Relaxed point defects in CuAlSiSe4 (I-4)

Each is one defect in a periodic cell, named by the atoms that it adds and removes. Nearby atoms may have rearranged, and its site needn't be the most stable one. Unless it was free, the lattice is the bulk crystal's, which may come from another functional.

One Se vacancy (Al8Cu8Se31Si8, charge +2), relaxed in r2SCAN+rVV10:
55
Lattice="-11.1519 0 0 0 -11.1519 0 -5.5759 -5.5759 10.2643" pbc="T T T"
Cu -11.153 -11.128 0.029
Al -8.353 -8.361 0.024
Cu -5.55 -5.545 0.035
Al -8.459 -2.852 0.099
Al -2.709 -2.878 0.098
Se -4.328 -9.79 1.168
Se -9.758 -9.739 1.405
Se -6.964 -6.959 1.382
Se -1.435 -7.027 1.394
Se -9.81 -4.281 1.416
Se -4.159 -4.192 1.449
Se -7.003 -1.406 1.367
Se -1.429 -1.317 1.46
Si -2.959 -11.059 2.47
Si -8.384 -11.134 2.557
Si -8.374 -5.62 2.598
Si -2.777 -5.618 2.595
Se -4.23 -12.525 3.704
Se -12.621 -9.825 3.69
Se -6.955 -4.228 3.744
Se -9.618 -12.625 3.767
Se -6.942 -9.826 3.764
Se -9.771 -7.006 3.802
Se -4.151 -7.002 3.79
Se -12.521 -4.221 3.767
Al -11.824 -12.003 4.315
Cu -7.954 -8.057 4.858
Cu -13.8 -13.757 5.05
Al -5.507 -5.545 5.141
Al -5.569 -11.179 5.184
Cu -2.819 -8.457 5.15
Al -11.102 -5.552 5.186
Cu -8.252 -2.856 5.19
Se -4.122 -4.084 6.441
Se -12.53 -6.986 6.472
Se -9.75 -4.145 6.546
Se -6.951 -12.552 6.556
Se -12.506 -12.405 6.559
Se -4.17 -9.797 6.573
Se -6.884 -6.92 6.564
Si -11.143 -13.892 7.684
Si -5.523 -13.925 7.699
Si -5.548 -8.385 7.733
Si -11.55 -7.613 8.4
Se -12.551 -15.288 8.843
Se -9.775 -12.459 8.829
Se -9.441 -6.977 8.777
Se -6.928 -15.3 8.889
Se -15.306 -12.549 8.912
Se -6.986 -9.779 8.871
Se -12.452 -9.601 8.964
Se -15.355 -7.004 8.959
Cu -11.182 -5.819 10.012
Al -8.399 -13.903 10.186
Cu -5.622 -11.218 10.254

One Se vacancy (Al8Cu8Se31Si8, charge -2), loosely relaxed in r2SCAN+rVV10:
55
Lattice="-11.1519 0 0 0 -11.1519 0 -5.5759 -5.5759 10.2643" pbc="T T T"
Al -2.791 -8.336 0.004
Al -8.456 -2.814 0.024
Cu -5.622 -5.569 0.05
Se -9.702 -9.796 1.329
Se -4.126 -9.819 1.331
Se -6.985 -1.394 1.274
Se -7.048 -6.962 1.433
Se -1.407 -6.95 1.394
Se -4.156 -4.188 1.394
Se -1.408 -1.403 1.383
Se -9.848 -4.149 1.47
Si -8.324 -11.211 2.541
Si -2.71 -11.114 2.625
Si -8.44 -5.56 2.609
Si -2.788 -5.562 2.605
Se -6.925 -9.784 3.684
Se -4.136 -12.53 3.762
Se -9.767 -12.422 3.772
Se -12.497 -9.734 3.794
Se -9.757 -6.981 3.838
Se -4.199 -6.95 3.757
Se -6.997 -4.181 3.753
Se -12.567 -4.228 3.86
Cu -8.713 -8.818 5.014
Cu -8.418 -13.909 5.078
Al -5.568 -11.154 5.099
Cu -13.926 -8.338 5.116
Al -5.628 -5.597 5.137
Cu -13.8 -13.774 5.207
Al -11.195 -5.659 5.243
Al -10.486 -10.438 5.28
Se -12.255 -12.332 6.39
Se -7.038 -7.121 6.372
Se -6.963 -12.551 6.474
Se -4.211 -9.756 6.489
Se -9.783 -4.161 6.517
Se -4.209 -4.14 6.467
Se -12.524 -7.079 6.596
Si -11.134 -13.819 7.638
Si -11.152 -8.806 7.571
Si -5.582 -13.925 7.682
Si -5.635 -8.389 7.653
Se -9.844 -7.163 8.801
Se -6.978 -15.299 8.873
Se -12.491 -15.239 8.851
Se -15.346 -12.542 8.873
Se -9.75 -12.49 8.919
Se -7.019 -9.766 8.861
Se -15.417 -7.004 8.859
Se -12.737 -9.85 9.014
Cu -11.094 -5.609 10.147
Al -13.93 -13.93 10.243
Al -8.395 -8.337 10.238
Cu -5.607 -5.573 10.249
Cu -5.582 -11.121 10.261

One Se vacancy (Al8Cu8Se31Si8, charge +1, atomic moments summing to 0.6 μB), relaxed in r2SCAN+rVV10:
55
Lattice="-11.1519 0 0 0 -11.1519 0 -5.5759 -5.5759 10.2643" pbc="T T T"
Cu -11.137 -11.148 0.022
Al -8.355 -8.364 0.028
Cu -5.562 -5.565 0.022
Cu -0.019 -5.614 0.005
Al -2.755 -2.842 0.033
Al -8.375 -2.867 0.072
Se -4.299 -9.756 1.197
Se -9.759 -9.749 1.408
Se -6.965 -6.971 1.388
Se -1.419 -7.006 1.39
Se -9.774 -4.253 1.415
Se -4.16 -4.191 1.413
Se -6.997 -1.407 1.439
Se -1.438 -1.329 1.438
Si -2.935 -11.048 2.459
Si -8.399 -11.156 2.574
Si -8.362 -5.612 2.594
Si -2.782 -5.599 2.575
Se -4.212 -12.512 3.703
Se -12.605 -9.84 3.699
Se -9.643 -12.628 3.792
Se -6.975 -9.828 3.787
Se -9.758 -6.988 3.793
Se -4.159 -6.991 3.757
Se -12.514 -4.214 3.754
Se -6.942 -4.227 3.753
Al -11.864 -12.04 4.308
Cu -7.951 -8.031 4.872
Cu -13.794 -13.761 5.055
Cu -2.835 -8.463 5.116
Al -5.49 -5.551 5.137
Al -5.57 -11.175 5.176
Al -11.123 -5.57 5.187
Cu -8.263 -2.868 5.192
Se -12.499 -7.05 6.388
Se -4.108 -4.085 6.446
Se -6.939 -12.566 6.546
Se -9.771 -4.147 6.542
Se -12.503 -12.399 6.576
Se -4.176 -9.796 6.556
Se -6.861 -6.91 6.575
Si -11.144 -13.888 7.699
Si -5.518 -13.933 7.705
Si -5.535 -8.387 7.745
Si -11.721 -7.522 8.502
Se -9.753 -12.466 8.831
Se -9.493 -7.006 8.755
Se -12.548 -15.276 8.857
Se -6.921 -15.31 8.893
Se -15.311 -12.55 8.918
Se -6.969 -9.779 8.878
Se -12.46 -9.665 8.919
Se -15.324 -7.015 8.958
Cu -11.215 -5.779 10.065
Al -8.38 -13.902 10.196

One Se vacancy (Al8Cu8Se31Si8, charge -1, atomic moments summing to 0.6 μB), loosely relaxed in r2SCAN+rVV10:
55
Lattice="-11.1519 0 0 0 -11.1519 0 -5.5759 -5.5759 10.2643" pbc="T T T"
Al -8.345 -8.371 0
Cu -11.147 -0.017 0.007
Se -9.624 -4.232 1.284
Se -4.155 -4.171 1.345
Se -9.73 -9.779 1.368
Se -4.198 -9.709 1.38
Se -6.946 -7.001 1.384
Se -1.395 -6.933 1.36
Se -1.44 -1.363 1.4
Se -6.941 -1.336 1.381
Si -8.414 -11.211 2.605
Si -2.817 -11.104 2.574
Si -8.348 -5.638 2.592
Si -2.775 -5.536 2.552
Se -9.826 -12.657 3.649
Se -12.557 -9.77 3.747
Se -6.965 -4.219 3.749
Se -12.545 -4.136 3.722
Se -4.238 -12.462 3.766
Se -4.137 -6.932 3.753
Se -9.728 -6.979 3.857
Se -7.371 -9.785 4.104
Cu -13.927 -13.859 5.118
Al -10.941 -11.036 5.094
Cu -13.876 -8.319 5.137
Al -5.566 -5.594 5.143
Al -11.176 -5.545 5.104
Cu -8.365 -2.769 5.082
Al -5.628 -11.088 5.173
Cu -9.466 -9.182 5.672
Se -12.443 -12.462 6.438
Se -6.937 -7.055 6.427
Se -6.941 -12.588 6.512
Se -4.162 -9.741 6.512
Se -12.466 -6.949 6.524
Se -4.173 -4.161 6.484
Se -9.775 -4.147 6.483
Si -10.807 -8.359 7.413
Si -5.557 -13.96 7.706
Si -11.142 -13.888 7.652
Si -5.552 -8.336 7.676
Se -12.315 -9.658 8.745
Se -12.525 -15.281 8.848
Se -6.982 -9.712 8.848
Se -6.958 -15.336 8.892
Se -15.328 -12.564 8.885
Se -9.741 -12.524 8.855
Se -15.313 -7.003 8.917
Se -9.707 -6.891 8.896
Cu -11.144 -16.685 10.233
Cu -11.162 -11.14 10.234
Cu -5.581 -11.122 10.222
Al -13.774 -8.385 10.178
Al -8.367 -8.307 10.233
Al -8.357 -13.916 10.251

One Al vacancy (Al7Cu8Se32Si8, charge -3), relaxed in r2SCAN+rVV10:
55
Lattice="-11.1519 0 0 0 -11.1519 0 -5.5759 -5.5759 10.2643" pbc="T T T"
Cu -11.156 -11.145 0.026
Al -8.36 -8.411 0.003
Al -2.785 -2.736 0.002
Se -9.713 -9.788 1.395
Se -4.186 -9.764 1.367
Se -1.418 -6.979 1.363
Se -6.993 -6.948 1.353
Se -9.735 -4.179 1.367
Se -4.152 -4.196 1.356
Se -6.964 -1.387 1.361
Se -1.433 -1.365 1.401
Si -8.376 -5.581 2.566
Si -2.773 -5.573 2.563
Si -8.401 -11.255 2.653
Si -2.743 -11.045 2.658
Se -4.19 -12.52 3.745
Se -6.966 -9.779 3.752
Se -9.739 -6.965 3.763
Se -4.165 -6.948 3.76
Se -12.568 -4.191 3.764
Se -6.991 -4.204 3.765
Se -9.805 -12.401 3.857
Se -12.497 -9.905 3.878
Al -5.572 -11.149 5.12
Cu -13.859 -8.387 5.058
Al -11.149 -5.576 5.139
Al -5.574 -5.577 5.127
Cu -8.442 -2.752 5.056
Cu -13.92 -13.881 5.183
Cu -8.398 -8.425 5.193
Se -12.42 -12.511 6.38
Se -9.898 -9.794 6.398
Se -6.966 -12.567 6.486
Se -4.178 -9.738 6.494
Se -12.521 -6.96 6.514
Se -6.947 -6.987 6.494
Se -9.783 -4.184 6.51
Se -4.206 -4.172 6.506
Si -11.265 -13.897 7.597
Si -11.041 -8.395 7.608
Si -5.588 -13.928 7.689
Si -5.567 -8.378 7.686
Se -12.537 -15.334 8.899
Se -6.963 -15.305 8.9
Se -15.336 -12.575 8.893
Se -9.795 -12.587 8.856
Se -12.514 -9.704 8.863
Se -6.979 -9.729 8.887
Se -15.357 -7 8.909
Se -9.758 -6.955 8.898
Cu -11.145 -11.144 10.222
Al -8.419 -13.94 10.255
Cu -5.578 -11.146 10.253
Al -13.892 -8.362 10.262
Cu -11.146 -5.572 10.259

One Al vacancy (Al7Cu8Se32Si8, charge -2, atomic moments summing to 0.7 μB), relaxed in r2SCAN+rVV10:
55
Lattice="-11.1519 0 0 0 -11.1519 0 -5.5759 -5.5759 10.2643" pbc="T T T"
Cu -11.157 -11.152 0.029
Cu -5.589 -11.149 0.008
Al -8.358 -8.401 0.005
Al -2.79 -2.747 0.001
Se -9.725 -9.78 1.397
Se -4.166 -9.774 1.362
Se -1.415 -6.977 1.364
Se -6.99 -6.945 1.361
Se -9.736 -4.169 1.368
Se -4.157 -4.201 1.355
Se -6.986 -1.386 1.374
Se -1.434 -1.372 1.399
Si -8.372 -5.573 2.566
Si -2.78 -5.578 2.561
Si -8.402 -11.22 2.653
Si -2.745 -11.069 2.657
Se -4.19 -12.531 3.746
Se -6.976 -9.771 3.766
Se -9.743 -6.957 3.754
Se -4.179 -6.956 3.751
Se -12.569 -4.19 3.754
Se -6.978 -4.194 3.759
Se -9.803 -12.441 3.852
Se -12.496 -9.919 3.897
Cu -13.873 -8.399 5.035
Cu -8.413 -13.891 5.052
Al -5.569 -11.152 5.119
Al -11.152 -5.574 5.13
Al -5.57 -5.574 5.128
Cu -13.905 -13.887 5.188
Cu -8.405 -8.404 5.202
Se -12.415 -12.509 6.37
Se -9.853 -9.787 6.426
Se -6.949 -12.564 6.501
Se -4.194 -9.727 6.491
Se -12.528 -6.969 6.495
Se -6.949 -6.976 6.501
Se -9.781 -4.176 6.497
Se -4.196 -4.172 6.508
Si -11.24 -13.901 7.609
Si -11.079 -8.397 7.61
Si -5.573 -13.932 7.703
Si -5.573 -8.37 7.699
Se -12.541 -15.33 8.888
Se -6.957 -15.314 8.898
Se -15.322 -12.559 8.891
Se -9.788 -12.578 8.854
Se -12.529 -9.724 8.855
Se -6.982 -9.738 8.887
Se -15.351 -6.983 8.899
Se -9.787 -6.973 8.901
Al -8.405 -13.938 10.247
Cu -11.152 -11.145 10.219
Al -13.903 -8.36 10.246
Cu -5.574 -11.144 10.255

One Si vacancy (Al8Cu8Se32Si7, charge -4), relaxed in r2SCAN+rVV10:
55
Lattice="-11.1519 0 0 0 -11.1519 0 -5.5759 -5.5759 10.2643" pbc="T T T"
Cu -11.12 -5.546 0.002
Cu -0.042 -0.016 0.007
Se -9.727 -9.771 1.338
Se -1.417 -6.959 1.343
Se -4.16 -4.178 1.258
Se -6.994 -1.397 1.269
Se -4.137 -9.741 1.45
Se -7.019 -6.977 1.459
Se -9.765 -4.183 1.461
Se -1.398 -1.392 1.459
Si -8.336 -11.206 2.504
Si -2.812 -5.517 2.497
Si -2.738 -11.125 2.63
Si -8.422 -5.599 2.634
Se -9.76 -12.552 3.665
Se -6.956 -9.798 3.674
Se -4.195 -6.921 3.672
Se -12.547 -4.179 3.675
Se -4.18 -12.522 3.787
Se -6.979 -4.206 3.79
Se -12.544 -9.787 3.866
Se -9.761 -6.951 3.865
Cu -8.385 -13.902 5.113
Al -5.606 -11.126 5.131
Cu -8.398 -8.514 5.142
Cu -13.896 -8.208 5.129
Al -5.54 -5.597 5.134
Cu -13.926 -2.831 5.113
Al -10.954 -11.092 5.208
Al -11.348 -5.647 5.211
Se -12.477 -12.575 6.436
Se -4.21 -9.708 6.446
Se -6.936 -7.02 6.442
Se -9.828 -4.161 6.445
Se -6.98 -12.528 6.532
Se -4.171 -4.2 6.544
Se -9.708 -9.823 6.573
Se -12.596 -6.916 6.577
Si -11.151 -13.938 7.686
Si -5.579 -13.937 7.698
Si -5.575 -8.364 7.71
Se -12.635 -9.817 8.823
Se -9.689 -6.906 8.817
Se -12.498 -15.303 8.948
Se -6.989 -15.337 8.861
Se -9.81 -12.564 8.945
Se -15.326 -12.535 8.861
Se -6.958 -9.691 8.939
Se -15.36 -7.034 8.951
Cu -11.309 -11.109 10.245
Al -13.881 -8.555 10.189
Al -8.431 -8.164 10.177
Cu -11 -5.609 10.246
Al -8.387 -13.961 10.259
Al -13.917 -13.906 10.259

One Si vacancy (Al8Cu8Se32Si7, charge -3, atomic moments summing to 0.7 μB), relaxed in r2SCAN+rVV10:
55
Lattice="-11.1519 0 0 0 -11.1519 0 -5.5759 -5.5759 10.2643" pbc="T T T"
Cu -0.01 -11.149 -0.001
Al -8.358 -8.361 0.001
Se -4.163 -4.22 1.324
Se -6.988 -1.365 1.345
Se -9.749 -9.756 1.376
Se -4.137 -9.763 1.398
Se -7.013 -6.959 1.404
Se -1.403 -6.97 1.378
Se -9.714 -4.199 1.365
Se -1.447 -1.38 1.362
Si -2.787 -5.537 2.546
Si -8.362 -11.184 2.551
Si -2.752 -11.136 2.615
Si -8.404 -5.59 2.616
Se -9.793 -12.576 3.654
Se -6.935 -9.784 3.681
Se -4.202 -6.935 3.685
Se -12.519 -4.151 3.662
Se -4.176 -12.531 3.786
Se -12.552 -9.796 3.844
Se -9.755 -6.938 3.839
Se -6.982 -4.201 3.79
Cu -8.412 -13.913 5.115
Al -5.587 -11.126 5.14
Cu -8.382 -8.487 5.111
Cu -13.905 -8.241 5.125
Al -5.557 -5.601 5.141
Cu -13.9 -2.818 5.121
Al -10.986 -11.121 5.192
Al -11.318 -5.619 5.196
Se -12.496 -12.555 6.492
Se -6.985 -12.531 6.515
Se -9.661 -9.871 6.502
Se -4.191 -9.717 6.493
Se -6.956 -7.011 6.487
Se -12.644 -6.856 6.521
Se -9.813 -4.179 6.496
Se -4.168 -4.201 6.529
Si -11.153 -13.94 7.707
Si -5.576 -13.937 7.666
Si -5.577 -8.364 7.723
Se -12.281 -9.488 8.832
Se -10.036 -7.217 8.825
Se -6.973 -15.314 8.871
Se -15.338 -12.556 8.877
Se -9.81 -12.554 8.948
Se -6.975 -9.698 8.935
Se -15.345 -7.027 8.948
Se -12.501 -15.317 8.953
Cu -11.331 -11.072 10.241
Al -13.827 -8.469 10.209
Al -8.486 -8.248 10.194
Al -8.371 -13.934 10.261
Cu -5.576 -11.142 10.258
Cu -10.989 -5.649 10.253

One interstitial Se atom (Al8Cu8Se33Si8, charge -2), relaxed in r2SCAN+rVV10:
57
Lattice="-11.1519 0 0 0 -11.1519 0 -5.5759 -5.5759 10.2643" pbc="T T T"
Al -8.37 -8.378 0.036
Al -8.402 -2.809 0.081
Cu -5.633 -0.069 0.074
Se -3.495 -4.85 0.174
Cu -5.834 -4.759 0.751
Se -4.127 -9.805 1.331
Se -9.874 -4.24 1.334
Se -9.743 -9.81 1.387
Se -1.393 -7.099 1.395
Se -7.052 -6.876 1.373
Se -1.408 -1.426 1.396
Se -7.003 -1.456 1.516
Si -3.039 -5.52 2.424
Si -8.37 -11.15 2.63
Si -2.73 -11.094 2.576
Si -8.587 -5.675 2.592
Se -4.873 -4.103 2.838
Se -12.398 -9.779 3.728
Se -9.931 -7.182 3.707
Se -4.097 -7.166 3.721
Se -12.608 -4.279 3.679
Se -9.82 -12.519 3.772
Se -7 -9.751 3.813
Se -4.073 -12.388 3.852
Se -7.645 -4.449 4.189
Al -5.488 -5.47 4.739
Al -11.242 -5.678 5.025
Cu -13.819 -8.446 5.074
Cu -13.887 -2.844 5.119
Al -11.169 -11.187 5.234
Al -5.541 -11.084 5.192
Cu -8.393 -8.314 5.202
Cu -8.598 -13.716 5.372
Se -6.751 -6.944 6.346
Se -4.203 -4.222 6.446
Se -4.025 -9.791 6.511
Se -12.558 -7.021 6.528
Se -9.934 -4.265 6.474
Se -12.577 -12.608 6.561
Se -6.92 -12.537 6.551
Se -9.768 -9.775 6.606
Si -5.348 -8.248 7.566
Si -11.296 -14.14 7.731
Si -5.549 -14.03 7.661
Si -11.154 -8.347 7.751
Se -6.705 -9.581 8.748
Se -6.969 -15.396 8.826
Se -9.962 -12.799 8.901
Se -15.354 -12.632 8.879
Se -15.207 -6.899 8.908
Se -9.769 -6.906 8.859
Se -12.698 -15.476 8.957
Se -12.525 -9.723 9.006
Al -8.235 -8.288 10.075
Al -8.324 -13.963 10.207
Cu -5.66 -11.272 10.216
Cu -5.585 -5.617 10.253

One interstitial Se atom (Al8Cu8Se33Si8, charge -1, atomic moments summing to 0.7 μB), relaxed in r2SCAN+rVV10:
57
Lattice="-11.1519 0 0 0 -11.1519 0 -5.5759 -5.5759 10.2643" pbc="T T T"
Al -8.39 -8.376 0.027
Al -8.409 -2.792 0.056
Cu -5.638 -0.054 0.062
Se -3.484 -4.75 0.266
Cu -5.826 -4.902 0.673
Se -4.136 -9.812 1.343
Se -9.866 -4.23 1.33
Se -9.751 -9.8 1.388
Se -1.385 -7.098 1.388
Se -7.075 -6.895 1.414
Se -1.378 -1.405 1.414
Se -7.001 -1.453 1.488
Si -2.949 -5.585 2.486
Si -8.373 -11.156 2.611
Si -2.74 -11.105 2.584
Si -8.591 -5.644 2.614
Se -4.89 -4.177 2.727
Se -12.421 -9.784 3.743
Se -9.919 -7.137 3.743
Se -12.598 -4.261 3.693
Se -9.82 -12.519 3.76
Se -4.094 -12.424 3.833
Se -6.999 -9.763 3.796
Se -4.071 -7.193 3.754
Se -7.575 -4.371 4.159
Al -5.508 -5.54 4.756
Cu -13.812 -8.467 5.132
Al -11.242 -5.654 5.071
Cu -13.891 -2.831 5.12
Al -11.165 -11.187 5.225
Al -5.554 -11.107 5.176
Cu -8.395 -8.34 5.19
Cu -8.613 -13.719 5.37
Se -6.784 -6.959 6.353
Se -4.229 -4.219 6.395
Se -4.048 -9.82 6.521
Se -9.914 -4.249 6.503
Se -12.576 -12.597 6.559
Se -6.944 -12.527 6.554
Se -9.76 -9.781 6.6
Se -12.553 -7.021 6.551
Si -5.572 -14.024 7.644
Si -5.371 -8.272 7.554
Si -11.279 -14.097 7.738
Si -11.135 -8.352 7.748
Se -6.972 -15.396 8.826
Se -6.734 -9.595 8.759
Se -12.683 -15.442 8.947
Se -9.953 -12.759 8.938
Se -15.365 -12.631 8.865
Se -15.232 -6.908 8.878
Se -9.771 -6.888 8.854
Se -12.527 -9.731 8.984
Al -8.191 -8.2 10.062
Al -8.337 -13.981 10.212
Cu -5.654 -11.263 10.212
Cu -5.575 -5.606 10.246

One interstitial Al atom (Al9Cu8Se32Si8, charge +3), loosely relaxed in r2SCAN+rVV10:
57
Lattice="-11.1519 0 0 0 -11.1519 0 -5.5759 -5.5759 10.2643" pbc="T T T"
Se -9.75 -4.263 1.214
Se -1.47 -1.379 1.219
Se -4.192 -9.828 1.329
Se -7.03 -6.973 1.338
Se -9.806 -9.782 1.359
Se -1.416 -7.009 1.36
Se -4.215 -4.18 1.355
Se -7.012 -1.464 1.357
Si -8.354 -11.144 2.445
Si -2.869 -5.646 2.444
Al -11.187 -2.824 2.528
Si -2.869 -11.136 2.622
Si -8.356 -5.654 2.621
Se -4.227 -12.593 3.703
Se -12.551 -9.797 3.712
Se -7.038 -9.821 3.727
Se -9.828 -6.998 3.707
Se -4.183 -6.973 3.727
Se -6.996 -4.202 3.705
Se -9.75 -12.545 3.844
Se -12.622 -4.257 3.848
Cu -2.869 -13.896 5.149
Al -5.617 -11.2 5.105
Cu -8.412 -8.385 5.073
Cu -2.806 -8.405 5.083
Al -5.602 -5.597 5.106
Al -11.277 -11.137 5.221
Al -11.088 -5.659 5.224
Cu -8.346 -2.9 5.151
Se -4.22 -9.791 6.448
Se -7.007 -7.005 6.442
Se -12.595 -12.594 6.545
Se -7.003 -12.586 6.483
Se -9.788 -9.78 6.483
Se -12.585 -7.01 6.485
Se -4.215 -4.216 6.485
Se -9.773 -4.203 6.55
Si -5.614 -8.397 7.603
Si -11.184 -13.971 7.73
Si -5.607 -13.972 7.656
Si -11.185 -8.394 7.658
Se -6.997 -15.353 8.841
Se -15.372 -12.586 8.841
Se -12.568 -9.791 8.835
Se -7 -9.805 8.782
Se -15.388 -6.989 8.788
Se -9.809 -7 8.845
Se -12.584 -15.37 8.875
Se -9.793 -12.571 8.882
Al -8.45 -8.486 10.109
Al -13.924 -8.308 10.104
Al -13.982 -13.968 10.222
Al -8.387 -13.975 10.222
Cu -11.181 -11.164 10.241
Cu -5.699 -11.244 10.153
Cu -11.206 -5.628 10.239
Cu -5.532 -5.551 10.167

One interstitial Al atom (Al9Cu8Se32Si8, charge +2, atomic moments summing to 0.5 μB), loosely relaxed in r2SCAN+rVV10:
57
Lattice="-11.1519 0 0 0 -11.1519 0 -5.5759 -5.5759 10.2643" pbc="T T T"
Se -9.776 -4.231 1.229
Se -1.443 -1.414 1.239
Se -4.151 -9.862 1.27
Se -7.068 -6.933 1.281
Se -9.764 -9.757 1.371
Se -1.457 -7.038 1.365
Se -4.24 -4.213 1.376
Se -6.98 -1.43 1.37
Si -8.241 -11.033 2.505
Si -2.976 -5.762 2.504
Si -2.839 -11.157 2.593
Si -8.385 -5.634 2.596
Al -11.184 -2.827 2.687
Se -4.213 -12.569 3.715
Se -12.567 -9.802 3.725
Se -6.855 -9.653 3.697
Se -4.365 -7.14 3.699
Se -9.818 -6.987 3.722
Se -7.019 -4.219 3.723
Se -9.685 -12.477 3.797
Se -12.693 -4.32 3.799
Cu -2.842 -13.905 5.129
Al -5.59 -11.143 5.106
Cu -8.375 -8.389 5.07
Cu -2.851 -8.403 5.086
Al -5.629 -5.649 5.101
Cu -8.384 -2.884 5.139
Al -11.251 -11.178 5.175
Al -11.124 -5.618 5.182
Se -6.989 -12.579 6.444
Se -9.792 -9.785 6.45
Se -4.227 -4.222 6.441
Se -12.596 -12.583 6.541
Se -4.204 -9.793 6.52
Se -12.575 -7.017 6.458
Se -7.024 -7.002 6.504
Se -9.785 -4.207 6.549
Si -5.607 -13.976 7.628
Si -11.181 -8.401 7.643
Si -5.616 -8.394 7.648
Si -11.191 -13.97 7.716
Se -6.979 -15.369 8.82
Se -15.397 -12.581 8.829
Se -12.577 -9.769 8.836
Se -7.006 -9.814 8.81
Se -15.379 -6.978 8.813
Se -9.79 -7.026 8.838
Se -12.585 -15.364 8.872
Se -9.794 -12.58 8.873
Al -13.909 -8.28 10.148
Cu -16.668 -16.692 10.201
Al -14.004 -13.961 10.198
Al -8.365 -13.987 10.19
Cu -5.708 -11.247 10.198
Cu -11.171 -11.148 10.21
Al -8.46 -8.512 10.155
Cu -11.198 -5.644 10.204

One interstitial Si atom (Al8Cu8Se32Si9, charge +4), relaxed in r2SCAN+rVV10:
57
Lattice="-11.1519 0 0 0 -11.1519 0 -5.5759 -5.5759 10.2643" pbc="T T T"
Cu -11.139 -5.532 0.004
Cu -0.015 -0.032 0.006
Se -9.7 -9.828 1.348
Se -4.188 -4.193 1.26
Se -6.958 -1.386 1.264
Se -4.201 -9.754 1.386
Se -6.95 -6.966 1.388
Se -1.443 -6.902 1.352
Se -9.759 -4.125 1.385
Se -1.393 -1.449 1.385
Si -2.732 -11.113 2.438
Si -8.42 -5.61 2.442
Si -5.573 -2.789 2.562
Si -8.403 -11.094 2.694
Si -2.744 -5.633 2.694
Se -9.763 -12.567 3.739
Se -6.921 -9.751 3.743
Se -4.236 -6.976 3.737
Se -12.54 -4.161 3.741
Se -12.613 -9.812 3.77
Se -9.695 -6.917 3.767
Se -4.171 -12.562 3.865
Se -6.969 -4.169 3.866
Al -11.158 -11.172 5.141
Cu -8.333 -8.368 5.117
Cu -2.813 -8.347 5.108
Al -11.143 -5.558 5.142
Cu -8.401 -13.872 5.183
Cu -13.904 -2.865 5.185
Al -5.7 -11.106 5.28
Al -5.439 -5.625 5.287
Se -12.549 -12.56 6.515
Se -9.754 -9.757 6.467
Se -4.176 -9.759 6.517
Se -12.553 -6.969 6.467
Se -6.967 -6.969 6.518
Se -9.753 -4.178 6.521
Se -6.999 -12.567 6.604
Se -4.146 -4.166 6.617
Si -11.154 -8.364 7.615
Si -11.149 -13.938 7.702
Si -5.574 -8.369 7.696
Si -5.576 -13.939 7.782
Se -12.533 -9.791 8.78
Se -9.78 -6.936 8.784
Se -12.539 -15.334 8.879
Se -6.974 -15.343 8.922
Se -15.337 -12.533 8.926
Se -9.76 -12.532 8.874
Se -6.977 -9.766 8.864
Se -15.337 -6.966 8.873
Al -13.985 -8.489 10.104
Al -8.316 -8.238 10.102
Cu -11.077 -16.689 10.201
Al -13.919 -13.936 10.25
Al -8.381 -13.934 10.247
Cu -11.22 -11.182 10.2

One interstitial Si atom (Al8Cu8Se32Si9, charge +3, atomic moments summing to 0.6 μB), relaxed in r2SCAN+rVV10:
57
Lattice="-11.1519 0 0 0 -11.1519 0 -5.5759 -5.5759 10.2643" pbc="T T T"
Se -9.681 -9.849 1.32
Se -1.464 -6.886 1.328
Se -4.209 -4.172 1.29
Se -6.934 -1.412 1.308
Se -4.165 -9.715 1.377
Se -6.99 -7.008 1.374
Se -9.792 -4.172 1.393
Se -1.365 -1.401 1.397
Si -2.65 -11.007 2.466
Si -8.506 -5.716 2.463
Si -8.368 -11.122 2.657
Si -2.781 -5.605 2.656
Si -5.567 -2.797 2.794
Se -9.756 -12.547 3.739
Se -12.472 -9.69 3.746
Se -6.935 -9.749 3.748
Se -9.83 -7.037 3.746
Se -4.225 -6.974 3.742
Se -12.551 -4.177 3.741
Se -4.007 -12.366 3.856
Se -7.146 -4.36 3.853
Cu -8.401 -13.9 5.146
Al -11.133 -11.138 5.148
Cu -8.366 -8.37 5.123
Cu -2.78 -8.348 5.108
Al -11.166 -5.588 5.143
Cu -13.899 -2.823 5.15
Al -5.627 -11.085 5.235
Al -5.521 -5.64 5.236
Se -6.973 -12.563 6.515
Se -12.538 -12.543 6.503
Se -9.742 -9.76 6.526
Se -4.162 -9.739 6.526
Se -12.56 -6.968 6.517
Se -6.978 -6.99 6.531
Se -9.758 -4.192 6.502
Se -4.182 -4.159 6.517
Si -11.149 -13.943 7.671
Si -5.579 -13.939 7.72
Si -11.153 -8.363 7.659
Si -5.568 -8.365 7.707
Se -12.538 -9.784 8.827
Se -9.775 -6.939 8.828
Se -12.524 -15.344 8.859
Se -6.969 -15.323 8.892
Se -15.34 -12.558 8.894
Se -9.78 -12.538 8.859
Se -6.976 -9.742 8.886
Se -15.318 -6.981 8.888
Cu -11.073 -16.682 10.236
Al -13.921 -13.967 10.216
Al -8.379 -13.913 10.219
Cu -11.227 -11.195 10.231
Cu -5.563 -11.131 10.239
Al -13.983 -8.488 10.177
Al -8.316 -8.233 10.171
Cu -5.588 -5.599 10.236
